Relaxed structures from a DFT study of interstitial Rh in Si (Fd-3m)

They can include metastable forms and reference structures, such as a clean host or a free molecule. Learned potentials proposed many of the starting structures, and made any amorphous part.

A periodic cell (RhSi216, charge -1), relaxed in HSE06:
217
Lattice="16.3327 0 0 0 0 16.3327 0 -16.3327 0" pbc="T T T"
Si 11.603 -15.686 0.646
Si 0.663 -15.653 0.679
Si 6.122 -15.65 0.683
Si 3.401 -12.929 0.68
Si 8.855 -12.938 0.681
Si 14.288 -12.918 0.689
Si 0.679 -10.206 0.68
Si 6.13 -10.212 0.681
Si 11.567 -10.204 0.683
Si 3.409 -7.492 0.682
Si 8.846 -7.484 0.68
Si 14.288 -7.48 0.682
Si 0.696 -4.779 0.674
Si 6.123 -4.762 0.68
Si 11.57 -4.746 0.679
Si 3.397 -2.038 0.682
Si 8.835 -2.038 0.689
Si 14.337 -2.087 0.783
Si 4.761 -14.289 2.043
Si 10.232 -14.315 2.018
Si 15.646 -14.288 2.044
Si 2.039 -11.568 2.042
Si 7.492 -11.575 2.041
Si 12.93 -11.561 2.048
Si 4.769 -8.852 2.042
Si 10.207 -8.844 2.043
Si 15.65 -8.844 2.041
Si 2.05 -6.133 2.042
Si 7.486 -6.122 2.042
Si 12.922 -6.118 2.041
Si 4.761 -3.4 2.041
Si 10.205 -3.396 2.044
Si 2.036 -0.672 2.041
Si 7.478 -0.68 2.048
Si 15.692 -3.442 2.069
Si 12.947 -0.697 2.072
Si 3.401 -15.653 3.404
Si 8.855 -15.652 3.395
Si 14.288 -15.644 3.415
Si 0.676 -12.929 3.404
Si 6.126 -12.931 3.402
Si 11.569 -12.938 3.395
Si 3.403 -10.209 3.403
Si 8.848 -10.209 3.402
Si 14.29 -10.201 3.408
Si 0.68 -7.486 3.404
Si 6.126 -7.486 3.403
Si 11.57 -7.484 3.404
Si 3.404 -4.763 3.404
Si 8.846 -4.759 3.404
Si 14.292 -4.775 3.412
Si 0.692 -2.043 3.412
Si 6.119 -2.04 3.408
Si 11.561 -2.038 3.415
Si 2.039 -14.29 4.764
Si 7.492 -14.292 4.758
Si 12.93 -14.284 4.772
Si 4.765 -11.569 4.763
Si 10.209 -11.575 4.758
Si 15.651 -11.566 4.767
Si 2.042 -8.847 4.764
Si 7.487 -8.847 4.763
Si 12.928 -8.844 4.768
Si 4.764 -6.125 4.764
Si 10.208 -6.122 4.764
Si 15.652 -6.131 4.772
Si 2.048 -3.402 4.772
Si 7.483 -3.401 4.767
Si 12.93 -3.403 4.764
Si 4.761 -0.679 4.768
Si 10.201 -0.68 4.772
Si 15.653 -0.68 4.764
Si 0.679 -15.653 6.127
Si 6.13 -15.652 6.12
Si 11.567 -15.65 6.128
Si 3.403 -12.93 6.124
Si 8.848 -12.931 6.124
Si 14.29 -12.925 6.131
Si 0.68 -10.206 6.127
Si 6.125 -10.208 6.125
Si 11.569 -10.212 6.12
Si 3.402 -7.485 6.126
Si 8.847 -7.486 6.124
Si 14.29 -7.487 6.131
Si 0.681 -4.764 6.127
Si 6.123 -4.763 6.127
Si 11.57 -4.762 6.127
Si 3.405 -2.041 6.131
Si 8.842 -2.04 6.131
Si 14.29 -2.04 6.127
Si 4.769 -14.29 7.481
Si 10.207 -14.289 7.489
Si 15.65 -14.292 7.489
Si 2.042 -11.568 7.486
Si 7.487 -11.569 7.485
Si 12.928 -11.565 7.489
Si 10.208 -8.852 7.481
Si 4.763 -8.846 7.486
Si 15.653 -8.844 7.489
Si 2.041 -6.124 7.488
Si 7.486 -6.125 7.486
Si 12.93 -6.124 7.488
Si 4.761 -3.403 7.489
Si 10.209 -3.4 7.489
Si 15.652 -3.402 7.487
Si 2.042 -0.68 7.488
Si 7.482 -0.679 7.489
Si 12.929 -0.679 7.489
Si 3.409 -15.651 8.841
Si 8.846 -15.653 8.849
Si 0.68 -12.929 8.846
Si 6.126 -12.93 8.847
Si 11.57 -12.929 8.849
Si 3.402 -10.207 8.848
Si 8.847 -10.209 8.847
Si 14.29 -10.202 8.845
Si 6.124 -7.485 8.848
Si 11.568 -7.492 8.841
Si 8.846 -4.763 8.846
Si 14.29 -4.762 8.848
Si 0.68 -2.04 8.848
Si 6.119 -2.041 8.845
Si 14.288 -15.65 8.853
Si 0.679 -7.482 8.851
Si 3.399 -4.762 8.851
Si 11.567 -2.038 8.853
Si 2.05 -14.29 10.2
Si 7.486 -14.29 10.211
Si 12.922 -14.292 10.214
Si 4.764 -11.568 10.208
Si 10.208 -11.568 10.211
Si 15.652 -11.561 10.202
Si 2.041 -8.844 10.209
Si 7.486 -8.847 10.208
Si 12.93 -8.845 10.208
Si 4.762 -6.124 10.209
Si 10.207 -6.133 10.2
Si 15.651 -6.12 10.213
Si 2.037 -3.401 10.213
Si 7.478 -3.402 10.202
Si 12.935 -3.399 10.21
Si 4.762 -0.68 10.208
Si 10.209 -0.672 10.214
Si 15.649 -0.686 10.21
Si 0.696 -15.659 11.554
Si 6.123 -15.653 11.57
Si 11.57 -15.653 11.587
Si 3.404 -12.929 11.569
Si 8.846 -12.929 11.574
Si 14.292 -12.921 11.558
Si 0.681 -10.206 11.569
Si 6.123 -10.206 11.57
Si 11.57 -10.206 11.57
Si 3.399 -7.482 11.571
Si 8.846 -7.486 11.569
Si 14.29 -7.485 11.57
Si 0.67 -4.753 11.58
Si 6.123 -4.764 11.569
Si 11.576 -4.779 11.554
Si 3.402 -2.04 11.57
Si 8.838 -2.043 11.558
Si 14.28 -2.03 11.578
Si 4.761 -14.292 12.933
Si 10.205 -14.288 12.936
Si 15.692 -14.263 12.89
Si 2.048 -11.561 12.931
Si 7.483 -11.566 12.932
Si 12.93 -11.568 12.93
Si 4.761 -8.844 12.93
Si 10.209 -8.844 12.933
Si 15.652 -8.846 12.93
Si 2.037 -6.12 12.931
Si 7.478 -6.131 12.931
Si 12.935 -6.123 12.934
Si 4.763 -3.402 12.93
Si 10.181 -3.442 12.89
Si 15.641 -3.391 12.942
Si 2.04 -0.686 12.934
Si 7.485 -0.68 12.93
Si 12.926 -0.676 12.929
Si 14.337 -15.55 14.245
Si 11.467 -2.087 14.245
Si 3.397 -15.65 14.294
Si 8.835 -15.644 14.294
Si 0.692 -12.921 14.29
Si 6.119 -12.925 14.293
Si 11.561 -12.918 14.294
Si 3.405 -10.202 14.292
Si 8.842 -10.201 14.293
Si 14.29 -10.206 14.292
Si 0.68 -7.485 14.293
Si 6.119 -7.487 14.292
Si 11.567 -7.48 14.294
Si 3.402 -4.762 14.293
Si 8.838 -4.775 14.29
Si 14.28 -4.755 14.302
Si 0.672 -2.03 14.302
Si 6.123 -2.04 14.292
Rh 13.208 -0.958 15.375
Si 12.947 -14.261 15.636
Si 15.649 -6.123 15.647
Si 2.04 -3.399 15.647
Si 10.178 -0.697 15.636
Si 2.036 -14.292 15.661
Si 7.478 -14.284 15.653
Si 4.761 -11.565 15.654
Si 10.201 -11.561 15.653
Si 15.653 -11.568 15.652
Si 2.042 -8.845 15.653
Si 7.482 -8.844 15.654
Si 12.929 -8.843 15.654
Si 4.762 -6.124 15.653
Si 10.209 -6.118 15.661
Si 7.485 -3.403 15.652
Si 12.926 -3.404 15.657
Si 4.761 -0.679 15.654
Si 15.654 -0.676 15.657
